Relaxed structures: P-4m2 CdZnTe2(100) [zincblende (110)] on Pnma CaZrO3(100)

3 cells of CdZnTe2(100) on 2 of CaZrO3(100), with [011] along [010]; the film is strained by +3.5% and +1.5% in the plane and −1.6% along its normal. The learned potential PET-MAD placed the film on the substrate, for up to three pairs of terminations. DFT then relaxed up to 6 Å on each side of the interface, with the rest of the substrate held and the rest of the film rigid, and the same atoms of each slab alone.

The interface (28 Ca, 15 Cd, 84 O, 30 Te, 15 Zn and 28 Zr atoms), relaxed in r2SCAN+rVV10:
200
Lattice="0 7.9986 0 -11.1439 0 0 0 0 53.76" pbc="T T F"
O -7.447 0.136 6.547
O -1.875 0.136 6.547
O -7.447 3.867 6.541
O -1.875 3.867 6.541
O -10.604 2.001 7.037
O -5.032 2.001 7.037
Ca -8.235 6.001 7.22
Ca -2.663 6.001 7.22
Zr -5.74 0.099 7.459
Zr -0.168 0.099 7.459
Ca -8.427 2.005 7.497
Ca -2.855 2.005 7.497
Zr -5.74 3.903 7.456
Zr -0.169 3.903 7.456
O -5.898 6 7.5
O -0.326 6 7.5
O -9.444 4.42 8.523
O -3.872 4.42 8.523
O -9.447 7.573 8.527
O -3.875 7.573 8.527
O -6.574 0.414 9.223
O -1.002 0.414 9.223
O -6.575 3.583 9.219
O -1.003 3.583 9.219
Ca -11.039 6 9.946
Ca -5.467 6 9.946
O -8.951 2 9.987
O -3.379 2 9.987
Zr -8.397 0.003 10.241
Zr -2.825 0.003 10.241
Zr -8.396 3.997 10.241
Zr -2.824 3.997 10.241
O -7.754 5.998 10.436
O -2.182 5.998 10.436
Ca -5.647 2.001 10.631
Ca -0.075 2.001 10.631
O -10.028 4.466 11.431
O -4.456 4.466 11.431
O -10.027 7.531 11.433
O -4.455 7.531 11.433
O -7.261 0.454 11.997
O -1.69 0.454 11.997
O -7.261 3.545 11.997
O -1.69 3.545 11.997
Ca -8.433 5.999 12.846
Ca -2.861 5.999 12.846
O -10.546 2 12.909
O -4.975 2 12.909
Zr -5.572 0 13.148
Zr 0 0 13.148
Zr -5.572 3.999 13.148
Zr 0 3.999 13.148
Ca -8.283 2 13.45
Ca -2.711 2 13.45
O -6.169 5.999 13.386
O -0.597 5.999 13.386
O -9.454 4.454 14.298
O -3.882 4.454 14.298
O -9.454 7.544 14.298
O -3.882 7.544 14.298
O -6.668 0.454 14.88
O -1.096 0.454 14.88
O -6.668 3.545 14.88
O -1.096 3.545 14.88
Ca -11.069 5.999 15.729
Ca -5.497 5.999 15.729
O -8.955 2 15.792
O -3.383 2 15.792
Zr -8.358 0 16.03
Zr -2.786 0 16.03
Zr -8.358 3.999 16.03
Zr -2.786 3.999 16.03
Ca -5.647 2 16.332
Ca -0.075 2 16.332
O -7.761 5.999 16.269
O -2.189 5.999 16.269
O -10.047 4.454 17.181
O -4.476 4.454 17.181
O -10.047 7.544 17.181
O -4.476 7.544 17.181
O -7.261 0.454 17.762
O -1.69 0.454 17.762
O -7.261 3.545 17.762
O -1.69 3.545 17.762
Ca -8.433 5.999 18.611
Ca -2.861 5.999 18.611
O -10.546 2 18.674
O -4.975 2 18.674
Zr -5.572 0 18.913
Zr 0 0 18.913
Zr -5.572 3.999 18.913
Zr 0 3.999 18.913
Ca -8.283 2 19.215
Ca -2.711 2 19.215
O -6.169 5.999 19.152
O -0.597 5.999 19.152
O -9.454 4.454 20.064
O -3.882 4.454 20.064
O -9.454 7.544 20.064
O -3.882 7.544 20.064
O -6.68 0.446 20.637
O -6.726 3.501 20.595
O -1.134 3.556 20.62
O -1.12 0.432 20.652
Ca -11.099 5.959 21.439
Ca -5.5 6.07 21.436
O -8.959 2.005 21.619
O -3.369 1.978 21.62
Zr -8.313 4.001 21.81
Zr -2.778 4.004 21.839
Zr -8.348 7.985 21.793
Zr -2.766 7.993 21.844
O -7.756 6.008 22.036
Ca -5.659 2.023 22.075
Ca -0.097 1.983 22.084
O -2.222 5.977 22.112
O -4.71 4.323 22.635
O -10.183 7.583 22.769
O -10.04 4.515 22.977
O -4.505 7.554 22.992
O -1.519 3.443 23.416
O -7.245 0.443 23.5
O -1.786 0.357 23.64
O -7.306 3.608 23.557
O -10.673 1.951 24.421
O -5.176 2.049 24.423
Zr -5.358 4.108 24.492
Ca -8.281 5.87 24.504
Zr -11.069 4.039 24.607
Ca -2.778 6.28 24.643
Zr -10.964 7.875 24.565
Zr -5.554 -0.001 24.666
Ca -8.432 1.941 24.81
Ca -2.862 2.041 24.89
O -6.066 6.012 24.907
O -0.589 5.952 25.013
O -3.53 4.196 25.092
O -9.303 7.655 25.441
O -9.235 4.088 25.692
O -3.845 0.102 25.814
Te -7.069 0.9 27.435
Zn -9.274 3.705 27.544
Te -0.687 2.966 27.556
Zn -4.544 0.118 27.678
Te -4.097 5.572 27.809
Zn -1.638 5.283 28.28
Cd -8.312 7.217 29.31
Te -7.894 4.375 29.648
Te -0.137 6.874 29.692
Te -3.965 1.491 29.863
Cd -1.194 1.46 29.95
Cd -5.043 4.086 29.911
Te -7.664 0.473 31.817
Zn -4.981 0.242 31.946
Zn -8.647 3.007 31.867
Te -0.168 3.148 31.919
Zn -1.182 5.667 31.877
Te -3.901 5.761 31.928
Te -4.053 1.572 34.065
Cd -1.207 1.63 34.065
Te -7.767 4.238 34.065
Cd -4.922 4.296 34.065
Te -0.338 6.904 34.065
Cd -8.636 6.962 34.065
Zn -4.922 0.312 36.245
Te -7.617 0.462 36.245
Zn -8.636 2.978 36.245
Te -0.188 3.128 36.245
Zn -1.207 5.644 36.245
Te -3.902 5.794 36.245
Te -4.053 1.572 38.425
Cd -1.207 1.63 38.425
Te -7.767 4.238 38.425
Cd -4.922 4.296 38.425
Te -0.338 6.904 38.425
Cd -8.636 6.962 38.425
Zn -4.922 0.312 40.605
Te -7.617 0.462 40.605
Zn -8.636 2.978 40.605
Te -0.188 3.128 40.605
Zn -1.207 5.644 40.605
Te -3.902 5.794 40.605
Te -4.053 1.572 42.785
Cd -1.207 1.63 42.785
Te -7.767 4.238 42.785
Cd -4.922 4.296 42.785
Te -0.338 6.904 42.785
Cd -8.636 6.962 42.785
Zn -4.926 0.33 45.001
Te -7.627 0.472 44.973
Zn -8.641 2.996 45.001
Te -0.198 3.138 44.973
Zn -1.212 5.662 45.001
Te -3.913 5.805 44.973
Cd -1.481 1.245 46.553
Cd -5.195 3.911 46.553
Cd -8.91 6.577 46.553
Te -4.158 1.437 47.245
Te -7.873 4.104 47.245
Te -0.443 6.77 47.245

The strained slab of P-4m2 CdZnTe2(100) [zincblende (110)] alone (15 Cd, 30 Te and 15 Zn atoms), relaxed in r2SCAN+rVV10:
60
Lattice="0 7.9986 0 -11.1439 0 0 0 0 33.6" pbc="T T F"
Te -7.678 0.361 6.851
Te -0.251 3.027 6.851
Te -3.964 5.695 6.851
Zn -8.9 2.581 7.607
Zn -1.472 5.246 7.61
Zn -5.184 7.916 7.607
Cd -1.202 1.631 9.111
Cd -4.916 4.296 9.111
Cd -8.632 6.962 9.11
Te -4.043 1.576 9.273
Te -7.759 4.242 9.272
Te -0.331 6.909 9.274
Zn -4.936 0.282 11.43
Te -7.634 0.433 11.366
Zn -8.65 2.948 11.43
Te -0.203 3.098 11.366
Zn -1.221 5.613 11.431
Te -3.918 5.765 11.366
Te -4.045 1.564 13.569
Cd -1.199 1.622 13.569
Te -7.759 4.231 13.569
Cd -4.914 4.289 13.569
Te -0.33 6.897 13.569
Cd -8.628 6.955 13.569
Zn -4.914 0.304 15.749
Te -7.609 0.454 15.749
Zn -8.628 2.97 15.749
Te -0.18 3.12 15.749
Zn -1.199 5.637 15.749
Te -3.894 5.786 15.749
Te -4.045 1.564 17.929
Cd -1.199 1.622 17.929
Te -7.759 4.231 17.929
Cd -4.914 4.289 17.929
Te -0.33 6.897 17.929
Cd -8.628 6.955 17.929
Zn -4.914 0.304 20.108
Te -7.609 0.454 20.108
Zn -8.628 2.97 20.108
Te -0.18 3.12 20.108
Zn -1.199 5.637 20.108
Te -3.894 5.786 20.108
Te -4.045 1.564 22.288
Cd -1.199 1.622 22.288
Te -7.759 4.231 22.288
Cd -4.914 4.289 22.288
Te -0.33 6.897 22.288
Cd -8.628 6.955 22.288
Zn -4.918 0.322 24.504
Te -7.619 0.465 24.476
Zn -8.633 2.988 24.504
Te -0.19 3.131 24.476
Zn -1.204 5.654 24.504
Te -3.904 5.797 24.476
Cd -1.473 1.237 26.056
Cd -5.187 3.904 26.056
Cd -8.902 6.57 26.056
Te -4.15 1.43 26.749
Te -7.865 4.096 26.749
Te -0.435 6.762 26.749

The interface (28 Ca, 15 Cd, 84 O, 30 Te, 15 Zn and 28 Zr atoms), relaxed in r2SCAN+rVV10:
200
Lattice="0 7.9986 0 -11.1439 0 0 0 0 56" pbc="T T F"
O -7.447 0.136 7.595
O -1.875 0.136 7.595
O -7.447 3.867 7.589
O -1.875 3.867 7.589
O -10.604 2.001 8.085
O -5.032 2.001 8.085
Ca -8.235 6.001 8.269
Ca -2.663 6.001 8.269
Zr -5.74 0.099 8.508
Zr -0.168 0.099 8.508
Ca -8.427 2.005 8.546
Ca -2.855 2.005 8.546
Zr -5.74 3.903 8.504
Zr -0.169 3.903 8.504
O -5.898 6 8.549
O -0.326 6 8.549
O -9.444 4.42 9.572
O -3.872 4.42 9.572
O -9.447 7.573 9.576
O -3.875 7.573 9.576
O -6.574 0.414 10.271
O -1.002 0.414 10.271
O -6.575 3.583 10.267
O -1.003 3.583 10.267
O -8.951 2 11.035
O -3.379 2 11.035
Ca -11.039 6 10.994
Ca -5.467 6 10.994
Zr -8.397 0.003 11.289
Zr -2.825 0.003 11.289
Zr -8.396 3.997 11.29
Zr -2.824 3.997 11.29
O -7.754 5.998 11.484
O -2.182 5.998 11.484
Ca -5.647 2.001 11.68
Ca -0.075 2.001 11.68
O -10.028 4.466 12.479
O -4.456 4.466 12.479
O -10.027 7.531 12.481
O -4.455 7.531 12.481
O -7.261 0.454 13.045
O -1.69 0.454 13.045
O -7.261 3.545 13.045
O -1.69 3.545 13.045
Ca -8.433 5.999 13.894
Ca -2.861 5.999 13.894
O -10.546 2 13.957
O -4.975 2 13.957
Zr -5.572 0 14.196
Zr 0 0 14.196
Zr -5.572 3.999 14.196
Zr 0 3.999 14.196
O -6.169 5.999 14.435
O -0.597 5.999 14.435
Ca -8.283 2 14.498
Ca -2.711 2 14.498
O -9.454 4.454 15.347
O -3.882 4.454 15.347
O -9.454 7.544 15.347
O -3.882 7.544 15.347
O -6.668 0.454 15.928
O -1.096 0.454 15.928
O -6.668 3.545 15.928
O -1.096 3.545 15.928
O -8.955 2 16.84
O -3.383 2 16.84
Ca -11.069 5.999 16.777
Ca -5.497 5.999 16.777
Zr -8.358 0 17.079
Zr -2.786 0 17.079
Zr -8.358 3.999 17.079
Zr -2.786 3.999 17.079
O -7.761 5.999 17.318
O -2.189 5.999 17.318
Ca -5.647 2 17.381
Ca -0.075 2 17.381
O -10.047 4.454 18.23
O -4.476 4.454 18.23
O -10.047 7.544 18.23
O -4.476 7.544 18.23
O -7.261 0.454 18.811
O -1.69 0.454 18.811
O -7.261 3.545 18.811
O -1.69 3.545 18.811
O -10.546 2 19.723
O -4.975 2 19.723
Ca -8.433 5.999 19.66
Ca -2.861 5.999 19.66
Zr -5.572 0 19.962
Zr 0 0 19.962
Zr -5.572 3.999 19.962
Zr 0 3.999 19.962
O -6.169 5.999 20.201
O -0.597 5.999 20.201
Ca -8.283 2 20.264
Ca -2.711 2 20.264
O -9.454 4.454 21.112
O -3.882 4.454 21.112
O -9.454 7.544 21.112
O -3.882 7.544 21.112
O -1.12 0.411 21.699
O -6.689 0.468 21.672
O -1.141 3.503 21.659
O -6.695 3.563 21.68
Ca -5.492 6.01 22.467
Ca -11.09 6.055 22.486
O -8.928 2.034 22.672
O -3.396 1.958 22.68
Zr -8.324 4.027 22.85
Zr -8.34 0 22.88
Zr -2.777 3.997 22.858
Zr -2.747 7.978 22.889
Ca -0.086 1.926 23.142
Ca -5.676 2.039 23.111
O -7.736 6.026 23.134
O -2.204 5.966 23.118
O -4.659 4.361 23.801
O -10.173 7.675 23.825
O -10.074 4.549 23.94
O -4.48 7.423 24.063
O -7.169 0.502 24.531
O -1.635 3.466 24.495
O -1.737 0.353 24.645
O -7.347 3.675 24.662
O -10.695 2.004 25.446
O -5.146 2.019 25.415
Zr -11.086 4.102 25.55
Zr -5.392 4.054 25.64
Ca -8.291 5.808 25.614
Ca -2.742 6.206 25.677
Zr -10.9 7.931 25.725
Zr -5.473 7.971 25.664
Ca -8.441 2.002 25.892
Ca -2.867 2.021 25.854
O -0.545 6.014 25.97
O -3.616 4.143 26.342
O -6.09 6.026 26.273
O -9.104 7.753 26.392
O -9.491 4.134 26.74
O -3.821 0.096 26.8
Te -6.916 3.026 28.582
Te -0.121 0.912 28.704
Cd -9.749 3.385 28.802
Cd -5.975 5.721 28.756
Cd -2.934 0.364 28.918
Te -3.228 5.67 28.933
Te -7.376 7.412 30.58
Zn -10.146 7.443 30.654
Te -10.958 4.871 30.823
Zn -6.264 1.881 30.876
Te -3.627 2.094 30.956
Zn -2.499 4.56 31.089
Cd -6.397 5.987 32.88
Cd -2.531 0.549 33.038
Te -10.843 0.578 32.983
Te -7.168 3.214 32.987
Cd -9.991 3.305 32.983
Te -3.519 5.891 33.102
Zn -6.285 1.948 35.17
Te -3.59 2.098 35.169
Zn -2.57 4.614 35.17
Te -11.019 4.764 35.169
Zn -9.999 7.281 35.17
Te -7.304 7.431 35.169
Te -10.868 0.542 37.349
Cd -2.57 0.6 37.349
Te -7.154 3.208 37.349
Cd -9.999 3.267 37.349
Cd -6.285 5.933 37.349
Te -3.439 5.875 37.349
Zn -6.285 1.948 39.529
Te -3.59 2.098 39.529
Zn -2.57 4.614 39.529
Te -11.019 4.764 39.529
Zn -9.999 7.281 39.529
Te -7.304 7.431 39.529
Te -10.868 0.542 41.709
Cd -2.57 0.6 41.709
Te -7.154 3.208 41.709
Cd -9.999 3.267 41.709
Cd -6.285 5.933 41.709
Te -3.439 5.875 41.709
Zn -6.285 1.948 43.889
Te -3.59 2.098 43.889
Zn -2.57 4.614 43.889
Te -11.019 4.764 43.889
Zn -9.999 7.281 43.889
Te -7.304 7.431 43.889
Te -10.899 0.584 46.023
Te -7.184 3.25 46.023
Te -3.47 5.916 46.023
Cd -2.602 0.644 46.148
Cd -10.031 3.31 46.148
Cd -6.316 5.976 46.148
Zn -6.032 1.582 47.679
Zn -2.317 4.248 47.679
Zn -9.746 6.914 47.679
Te -3.534 2.02 48.428
Te -10.964 4.686 48.428
Te -7.249 7.353 48.428

The strained slab of P-4m2 CdZnTe2(100) [zincblende (110)] alone (15 Cd, 30 Te and 15 Zn atoms), relaxed in r2SCAN+rVV10:
60
Lattice="0 7.9986 0 -11.1439 0 0 0 0 33.6" pbc="T T F"
Te -10.779 0.401 6.86
Te -7.062 3.068 6.859
Te -3.347 5.734 6.858
Cd -2.304 0.203 7.561
Cd -9.732 2.868 7.565
Cd -6.017 5.535 7.564
Zn -6.28 1.948 9.092
Te -3.588 2.095 9.14
Zn -2.566 4.615 9.091
Te -11.017 4.762 9.142
Zn -9.994 7.281 9.092
Te -7.303 7.428 9.141
Te -10.873 0.536 11.301
Cd -2.575 0.593 11.343
Te -7.159 3.202 11.301
Cd -10.004 3.259 11.343
Cd -6.29 5.925 11.343
Te -3.444 5.868 11.3
Zn -6.295 1.959 13.484
Te -3.6 2.109 13.484
Zn -2.58 4.625 13.484
Te -11.029 4.775 13.484
Zn -10.009 7.292 13.484
Te -7.314 7.441 13.484
Te -10.878 0.553 15.664
Cd -2.58 0.611 15.664
Te -7.164 3.219 15.664
Cd -10.009 3.277 15.664
Cd -6.295 5.944 15.664
Te -3.449 5.886 15.664
Zn -6.295 1.959 17.844
Te -3.6 2.109 17.843
Zn -2.58 4.625 17.844
Te -11.029 4.775 17.843
Zn -10.009 7.292 17.844
Te -7.314 7.441 17.843
Te -10.878 0.553 20.024
Cd -2.58 0.611 20.023
Te -7.164 3.219 20.024
Cd -10.009 3.277 20.023
Cd -6.295 5.944 20.023
Te -3.449 5.886 20.024
Zn -6.295 1.959 22.203
Te -3.6 2.109 22.203
Zn -2.58 4.625 22.203
Te -11.029 4.775 22.203
Zn -10.009 7.292 22.203
Te -7.314 7.441 22.203
Te -10.909 0.595 24.338
Te -7.194 3.261 24.338
Te -3.48 5.927 24.338
Cd -2.612 0.655 24.463
Cd -10.041 3.321 24.463
Cd -6.326 5.987 24.463
Zn -6.042 1.593 25.994
Zn -2.327 4.259 25.994
Zn -9.756 6.925 25.994
Te -3.545 2.031 26.742
Te -10.974 4.697 26.742
Te -7.259 7.363 26.742
